CoRh3Cu4Al8 (Imm2)

CoRh3Cu4Al8 was derived from RhCuAl2 (Cmme; itself a constructed crystal) by replacing 25% of the Rh by Co in an ordered pattern.

Structure relaxed by r2SCAN in the program VASP. Relaxed separately: the machine-learned potential PET-OMat-S.

Computing times, on virtual CPUs of a shared Intel Xeon server
Method | k-points | One run
r2SCAN (VASP) | 7×7×7 | not given
r2SCAN (GPAW) | 7×7×7 | 12 min on 8 CPUs
TM (VASP) | 7×7×7 | not given
HSE06 (VASP) | 6×6×6 | not given
PET-OMat-S | n/a | under 1 s on 1 CPU
One run is the wall time to compute the 16-atom cell from scratch, at fixed geometry with those k-points, plus any analysis of its bands, orbitals and charges, which differs between methods. HSE06 (VASP) takes its exact exchange from every second k-point along each axis.

The properties listed below are for a state with no moment on Co. The density of states is a broadened average over interpolated bands, and can be 20% or more from the value at the Fermi level itself.

Property | Method and value
Formation energy (eV/atom) | r2SCAN gives −0.659, PET-OMat-S gives −0.606
Volume per atom (Å³) | r2SCAN gives 12.92, PET-OMat-S gives 13.29
Bulk modulus (GPa) | PET-OMat-S gives 148
Density of states within 0.4 eV of E_F (states/eV per atom) | r2SCAN gives 0.12

It has no band gap in r2SCAN, and the states at the Fermi level are mainly Rh d and Co d. It has none in HSE06 either.

At 0 K, PET-OMat-S finds no imaginary vibration in a supercell of 32 atoms. Its r2SCAN energy of mixing from RhCuAl2 and CoCuAl2 in the Cmme structure is +5 meV/atom.

The crystal is orthorhombic, Imm2 (No. 44), with a = 5.052 Å, b = 8.017 Å, c = 10.211 Å. Its sites are Al 8e (0.248, 0.247, 0.2517), 2a (0, 0, 0.0909), 2a (0, 0, 0.5833), 2b (0, 1/2, 0.4123), 2b (1/2, 0, 0.4114); Cu 8e (0.249, 0.249, 0.4994); Co 2a (0, 0, 0.3373); Rh 2a (0, 0, 0.8394), 2b (0, 1/2, 0.1602), 2b (1/2, 0, 0.1611).